Relaxed structures from a DFT study of an adlayer of OH on N-terminated ε-TaN(10-11)

They can include metastable forms and reference structures, such as a clean host or a free molecule. Learned potentials proposed many of the starting structures, and made any amorphous part.

A slab (H16N48O16Ta48), relaxed in rev-vdW-DF2 with the first 56 atoms held:
128
Lattice="10.7408 0 0 0 10.4199 0 0 0 25" pbc="T T F"
N 3.712 1.023 6
N 9.083 3.628 6
N 3.712 6.233 6
N 9.083 8.838 6
Ta 5.541 0 6.553
Ta 0.17 2.605 6.553
Ta 5.541 5.21 6.553
Ta 0.17 7.815 6.553
Ta 2.224 0 6.961
N 7.594 0.559 6.961
Ta 7.594 2.605 6.961
N 2.224 3.164 6.961
Ta 2.224 5.21 6.961
N 7.594 5.769 6.961
Ta 7.594 7.815 6.961
N 2.224 8.374 6.961
Ta 9.648 0 7.369
Ta 4.277 2.605 7.369
Ta 9.648 5.21 7.369
Ta 4.277 7.815 7.369
N 0.735 1.023 7.922
N 6.106 3.628 7.922
N 0.735 6.233 7.922
N 6.106 8.838 7.922
N 5.292 1.023 8.447
N 10.662 3.628 8.447
N 5.292 6.233 8.447
N 10.662 8.838 8.447
Ta 7.12 0 9
Ta 1.75 2.605 9
Ta 7.12 5.21 9
Ta 1.75 7.815 9
Ta 3.803 0 9.408
N 9.174 0.559 9.408
Ta 9.174 2.605 9.408
N 3.803 3.164 9.408
Ta 3.803 5.21 9.408
N 9.174 5.769 9.408
Ta 9.174 7.815 9.408
N 3.803 8.374 9.408
Ta 0.486 0 9.816
Ta 5.857 2.605 9.816
Ta 0.486 5.21 9.816
Ta 5.857 7.815 9.816
N 2.315 1.023 10.369
N 7.685 3.628 10.369
N 2.315 6.233 10.369
N 7.685 8.838 10.369
N 6.872 1.023 10.894
N 1.501 3.628 10.894
N 6.872 6.233 10.894
N 1.501 8.838 10.894
Ta 8.7 0 11.447
Ta 3.33 2.605 11.447
Ta 8.7 5.21 11.447
Ta 3.33 7.815 11.447
N 5.381 3.161 11.844
N 5.4 8.371 11.832
N 0.04 0.608 11.854
Ta 0.005 2.655 11.899
Ta 5.386 5.204 11.851
N 0.026 5.771 11.852
Ta 0.03 7.816 11.893
Ta 5.392 10.408 11.857
Ta 2.124 5.242 12.239
Ta 2.109 10.4 12.25
Ta 7.431 2.591 12.268
Ta 7.468 7.821 12.251
N 3.91 1 12.781
N 9.168 3.655 12.752
N 3.914 6.24 12.814
N 9.278 8.847 12.823
N 8.448 0.958 13.395
N 3.023 3.548 13.44
N 8.444 6.191 13.36
N 3.058 8.743 13.388
Ta 10.369 5.135 13.83
Ta 4.953 2.528 13.887
Ta 5.014 7.806 13.87
Ta 10.381 10.407 13.851
N 1.628 0.666 14.134
N 0.232 3.13 14.13
N 6.959 3.2 14.24
N 1.618 5.769 14.213
N 7.024 8.396 14.236
Ta 6.928 5.153 14.312
Ta 6.875 0.014 14.468
Ta 1.498 7.791 14.535
Ta 9.018 2.621 14.748
Ta 3.575 5.221 14.712
Ta 8.957 7.756 14.717
Ta 3.608 10.366 14.72
Ta 1.964 2.484 14.966
N 5.298 0.996 15.161
N 5.379 6.186 15.254
N 10.62 8.886 15.291
O 10.254 1.133 15.557
O 9.869 6.072 15.572
O 4.622 8.766 15.588
O 4.051 3.412 15.667
O 2.329 9.185 15.836
O 7.786 1.347 15.889
H 9.114 5.7 16.119
O 7.537 5.273 16.221
H 5.468 9.017 16.19
H 7.029 1.844 16.255
H 10.094 0.604 16.377
O 2.81 1.115 16.35
O 1.303 7.008 16.429
H 1.697 9.651 16.417
O 9.322 3.411 16.524
O 6.663 9.59 16.518
O 1.379 3.372 16.563
H 4.258 3.526 16.616
O 3.259 5.613 16.594
O 5.513 6.59 16.633
O 8.528 7.969 16.624
H 0.415 3.508 16.745
H 2.38 6.183 16.721
O 10.611 9.301 16.699
H 8.653 4.085 16.797
H 6.917 5.83 16.779
H 7.719 8.578 16.761
H 3.414 1.484 17.015
H 4.586 6.309 16.969
H 9.778 8.77 17.006
H 1.126 7.693 17.095
H 6.588 10.311 17.162

A slab (H16N48O16Ta48), relaxed in rev-vdW-DF2 with the first 56 atoms held:
128
Lattice="10.7408 0 0 0 10.4199 0 0 0 25" pbc="T T F"
N 3.712 1.023 6
N 9.083 3.628 6
N 3.712 6.233 6
N 9.083 8.838 6
Ta 5.541 0 6.553
Ta 0.17 2.605 6.553
Ta 5.541 5.21 6.553
Ta 0.17 7.815 6.553
Ta 2.224 0 6.961
N 7.594 0.559 6.961
Ta 7.594 2.605 6.961
N 2.224 3.164 6.961
Ta 2.224 5.21 6.961
N 7.594 5.769 6.961
Ta 7.594 7.815 6.961
N 2.224 8.374 6.961
Ta 9.648 0 7.369
Ta 4.277 2.605 7.369
Ta 9.648 5.21 7.369
Ta 4.277 7.815 7.369
N 0.735 1.023 7.922
N 6.106 3.628 7.922
N 0.735 6.233 7.922
N 6.106 8.838 7.922
N 5.292 1.023 8.447
N 10.662 3.628 8.447
N 5.292 6.233 8.447
N 10.662 8.838 8.447
Ta 7.12 0 9
Ta 1.75 2.605 9
Ta 7.12 5.21 9
Ta 1.75 7.815 9
Ta 3.803 0 9.408
N 9.174 0.559 9.408
Ta 9.174 2.605 9.408
N 3.803 3.164 9.408
Ta 3.803 5.21 9.408
N 9.174 5.769 9.408
Ta 9.174 7.815 9.408
N 3.803 8.374 9.408
Ta 0.486 0 9.816
Ta 5.857 2.605 9.816
Ta 0.486 5.21 9.816
Ta 5.857 7.815 9.816
N 2.315 1.023 10.369
N 7.685 3.628 10.369
N 2.315 6.233 10.369
N 7.685 8.838 10.369
N 6.872 1.023 10.894
N 1.501 3.628 10.894
N 6.872 6.233 10.894
N 1.501 8.838 10.894
Ta 8.7 0 11.447
Ta 3.33 2.605 11.447
Ta 8.7 5.21 11.447
Ta 3.33 7.815 11.447
N 5.383 3.174 11.832
Ta 5.385 5.208 11.845
N 5.381 8.383 11.833
Ta 5.386 10.419 11.845
N 0.015 0.556 11.863
Ta 0.014 2.597 11.855
N 0.014 5.766 11.861
Ta 0.014 7.807 11.853
Ta 7.44 2.623 12.255
Ta 2.084 5.202 12.257
Ta 7.435 7.836 12.251
Ta 2.088 10.413 12.257
N 3.902 1.009 12.783
N 9.286 3.631 12.796
N 3.898 6.218 12.781
N 9.284 8.841 12.795
N 8.418 1.047 13.368
N 3.069 3.582 13.39
N 8.411 6.258 13.356
N 3.075 8.8 13.384
Ta 4.971 2.551 13.881
Ta 4.963 7.76 13.884
Ta 10.313 5.214 13.959
Ta 10.32 10.411 13.961
N 1.624 0.565 14.194
N 6.905 3.207 14.174
N 1.618 5.766 14.192
N 6.901 8.418 14.171
Ta 1.609 2.518 14.325
Ta 1.623 7.722 14.309
Ta 6.906 5.219 14.442
Ta 6.914 0.011 14.452
Ta 8.962 7.819 14.736
Ta 3.63 0 14.782
Ta 8.979 2.611 14.756
Ta 3.63 5.203 14.767
N 5.307 0.982 15.136
N 5.296 6.185 15.14
N 0.082 3.58 15.167
O 8.702 4.556 15.168
N 0.1 8.771 15.185
O 8.709 9.747 15.185
O 10.203 1.177 15.718
O 4.523 3.53 15.709
O 4.513 8.746 15.705
O 10.178 6.405 15.753
O 7.766 1.615 16.082
O 7.759 6.85 16.086
H 6.957 2.144 16.238
H 3.79 3.013 16.174
H 6.943 7.372 16.227
O 2.262 7.823 16.241
H 3.732 8.262 16.16
O 2.209 2.674 16.278
H 9.636 5.828 16.337
H 9.689 0.628 16.351
O 2.911 0.056 16.609
O 10.555 3.694 16.61
O 2.854 5.192 16.603
O 10.73 8.982 16.642
H 2.148 3.598 16.66
H 5.702 4.188 16.688
O 6.676 4.396 16.687
H 1.9 8.588 16.745
H 5.687 9.386 16.677
O 6.662 9.598 16.687
H 2.381 0.855 16.809
H 2.319 5.996 16.779
H 0.33 2.932 16.961
H 10.683 8.055 16.973
H 6.833 5.209 17.202
H 6.811 10.405 17.213

A slab (H16N48O16Ta48), relaxed in rev-vdW-DF2 with the first 56 atoms held:
128
Lattice="10.7408 0 0 0 10.4199 0 0 0 25" pbc="T T F"
N 3.712 1.023 6
N 9.083 3.628 6
N 3.712 6.233 6
N 9.083 8.838 6
Ta 5.541 0 6.553
Ta 0.17 2.605 6.553
Ta 5.541 5.21 6.553
Ta 0.17 7.815 6.553
Ta 2.224 0 6.961
N 7.594 0.559 6.961
Ta 7.594 2.605 6.961
N 2.224 3.164 6.961
Ta 2.224 5.21 6.961
N 7.594 5.769 6.961
Ta 7.594 7.815 6.961
N 2.224 8.374 6.961
Ta 9.648 0 7.369
Ta 4.277 2.605 7.369
Ta 9.648 5.21 7.369
Ta 4.277 7.815 7.369
N 0.735 1.023 7.922
N 6.106 3.628 7.922
N 0.735 6.233 7.922
N 6.106 8.838 7.922
N 5.292 1.023 8.447
N 10.662 3.628 8.447
N 5.292 6.233 8.447
N 10.662 8.838 8.447
Ta 7.12 0 9
Ta 1.75 2.605 9
Ta 7.12 5.21 9
Ta 1.75 7.815 9
Ta 3.803 0 9.408
N 9.174 0.559 9.408
Ta 9.174 2.605 9.408
N 3.803 3.164 9.408
Ta 3.803 5.21 9.408
N 9.174 5.769 9.408
Ta 9.174 7.815 9.408
N 3.803 8.374 9.408
Ta 0.486 0 9.816
Ta 5.857 2.605 9.816
Ta 0.486 5.21 9.816
Ta 5.857 7.815 9.816
N 2.315 1.023 10.369
N 7.685 3.628 10.369
N 2.315 6.233 10.369
N 7.685 8.838 10.369
N 6.872 1.023 10.894
N 1.501 3.628 10.894
N 6.872 6.233 10.894
N 1.501 8.838 10.894
Ta 8.7 0 11.447
Ta 3.33 2.605 11.447
Ta 8.7 5.21 11.447
Ta 3.33 7.815 11.447
Ta 10.722 2.606 11.793
N 5.405 3.172 11.835
N 0.016 5.774 11.826
Ta 10.739 7.808 11.83
N 5.393 8.388 11.849
Ta 5.388 0.011 11.872
N 0.005 0.561 11.863
Ta 5.398 5.219 11.886
Ta 2.073 0.01 12.25
Ta 7.505 2.599 12.28
Ta 2.087 5.192 12.251
Ta 7.469 7.824 12.297
N 9.27 3.663 12.647
N 3.887 1.02 12.829
N 3.898 6.232 12.836
N 9.3 8.834 12.825
N 8.456 1.021 13.343
N 3.035 3.559 13.408
N 8.449 6.205 13.398
N 3.023 8.778 13.395
Ta 4.995 2.611 13.848
Ta 10.282 5.134 13.868
Ta 4.988 7.82 13.89
Ta 10.343 10.413 13.981
N 1.607 0.643 14.21
N 6.998 3.159 14.188
N 1.61 5.699 14.216
N 6.934 8.446 14.233
Ta 6.917 0.058 14.348
Ta 1.38 2.651 14.327
Ta 1.514 7.709 14.332
Ta 6.964 5.173 14.412
Ta 3.58 5.132 14.701
Ta 3.531 10.366 14.701
N 10.478 3.494 14.986
Ta 9.052 7.768 14.968
N 0.108 8.804 15.086
N 5.239 1.004 15.223
O 8.682 9.786 15.195
N 5.296 6.184 15.266
Ta 8.68 2.89 15.578
O 4.497 3.515 15.622
O 10.23 6.178 15.677
O 4.55 8.822 15.653
O 10.127 1.181 15.788
O 7.764 6.418 15.878
O 7.604 1.21 16.087
H 8.8 10.177 16.092
H 5.284 3.629 16.228
H 3.889 8.332 16.227
H 0.198 1.472 16.255
O 1.907 2.53 16.292
O 6.999 4.035 16.347
O 2.264 7.803 16.254
H 9.767 5.813 16.459
H 7.127 6.783 16.533
O 3.002 0.209 16.601
H 6.791 1.384 16.65
O 3.008 5.276 16.625
H 2.488 1.064 16.695
O 5.283 1.273 16.654
H 2.198 3.357 16.739
O 5.357 6.497 16.692
H 2.424 6.061 16.759
H 1.797 8.475 16.786
H 4.451 0.788 16.984
H 4.549 6.024 17.047
O 9.017 8.106 16.98
H 7.276 4.559 17.124
H 9.772 8.65 17.266
O 9.137 3.456 17.389
H 10.085 3.364 17.597

A slab (H16N48O16Ta48), relaxed in rev-vdW-DF2 with the first 56 atoms held:
128
Lattice="10.7408 0 0 0 10.4199 0 0 0 25" pbc="T T F"
N 3.712 1.023 6
N 9.083 3.628 6
N 3.712 6.233 6
N 9.083 8.838 6
Ta 5.541 0 6.553
Ta 0.17 2.605 6.553
Ta 5.541 5.21 6.553
Ta 0.17 7.815 6.553
Ta 2.224 0 6.961
N 7.594 0.559 6.961
Ta 7.594 2.605 6.961
N 2.224 3.164 6.961
Ta 2.224 5.21 6.961
N 7.594 5.769 6.961
Ta 7.594 7.815 6.961
N 2.224 8.374 6.961
Ta 9.648 0 7.369
Ta 4.277 2.605 7.369
Ta 9.648 5.21 7.369
Ta 4.277 7.815 7.369
N 0.735 1.023 7.922
N 6.106 3.628 7.922
N 0.735 6.233 7.922
N 6.106 8.838 7.922
N 5.292 1.023 8.447
N 10.662 3.628 8.447
N 5.292 6.233 8.447
N 10.662 8.838 8.447
Ta 7.12 0 9
Ta 1.75 2.605 9
Ta 7.12 5.21 9
Ta 1.75 7.815 9
Ta 3.803 0 9.408
N 9.174 0.559 9.408
Ta 9.174 2.605 9.408
N 3.803 3.164 9.408
Ta 3.803 5.21 9.408
N 9.174 5.769 9.408
Ta 9.174 7.815 9.408
N 3.803 8.374 9.408
Ta 0.486 0 9.816
Ta 5.857 2.605 9.816
Ta 0.486 5.21 9.816
Ta 5.857 7.815 9.816
N 2.315 1.023 10.369
N 7.685 3.628 10.369
N 2.315 6.233 10.369
N 7.685 8.838 10.369
N 6.872 1.023 10.894
N 1.501 3.628 10.894
N 6.872 6.233 10.894
N 1.501 8.838 10.894
Ta 8.7 0 11.447
Ta 3.33 2.605 11.447
Ta 8.7 5.21 11.447
Ta 3.33 7.815 11.447
N 0.01 0.574 11.84
Ta 10.722 2.607 11.789
N 0.012 5.779 11.833
Ta 10.725 7.818 11.8
Ta 5.4 0.006 11.894
N 5.404 3.175 11.852
Ta 5.401 5.218 11.893
N 5.403 8.387 11.859
Ta 2.082 0.003 12.258
Ta 7.506 2.591 12.295
Ta 2.089 5.208 12.262
Ta 7.501 7.809 12.302
N 9.28 3.655 12.658
N 9.282 8.87 12.682
N 3.902 6.234 12.842
N 3.901 1.022 12.853
N 8.45 6.17 13.333
N 8.447 0.949 13.353
N 2.988 8.768 13.416
N 3.009 3.561 13.468
Ta 5.009 2.609 13.876
Ta 10.247 5.187 13.884
Ta 4.973 7.815 13.891
Ta 10.26 10.383 13.898
N 1.601 0.607 14.218
N 7.014 3.19 14.197
N 1.585 5.807 14.192
N 7.011 8.392 14.216
Ta 1.389 7.78 14.343
Ta 1.381 2.598 14.434
Ta 7.025 5.204 14.427
Ta 7.005 10.395 14.442
Ta 3.564 5.168 14.736
Ta 3.552 10.36 14.717
N 10.512 3.57 14.998
N 10.559 8.803 15.073
N 5.3 0.972 15.26
N 5.327 6.205 15.251
O 10.131 1.221 15.625
Ta 8.711 2.945 15.574
O 4.529 3.549 15.635
O 10.148 6.404 15.616
Ta 8.764 8.138 15.614
O 4.381 8.711 15.7
O 7.758 6.44 16.05
O 7.72 1.257 16.072
H 3.5 8.328 16.121
O 2.017 2.648 16.292
H 5.299 3.672 16.255
O 2.087 7.903 16.288
H 10.018 0.668 16.422
O 7.051 4.053 16.38
H 9.93 5.854 16.394
O 7.161 9.289 16.379
H 6.889 6.632 16.544
O 3.041 0.261 16.616
H 6.882 1.439 16.596
O 2.858 5.232 16.576
H 2.507 1.097 16.716
O 5.348 1.296 16.685
H 2.326 3.502 16.694
O 5.391 6.552 16.7
H 5.154 7.519 16.696
H 2.277 6.002 16.758
H 1.593 8.511 16.87
H 4.498 0.855 17.02
H 7.433 9.902 17.087
H 7.353 4.56 17.157
O 9.219 3.442 17.397
H 10.178 3.325 17.536
O 9.325 8.417 17.462
H 8.668 8.345 18.175
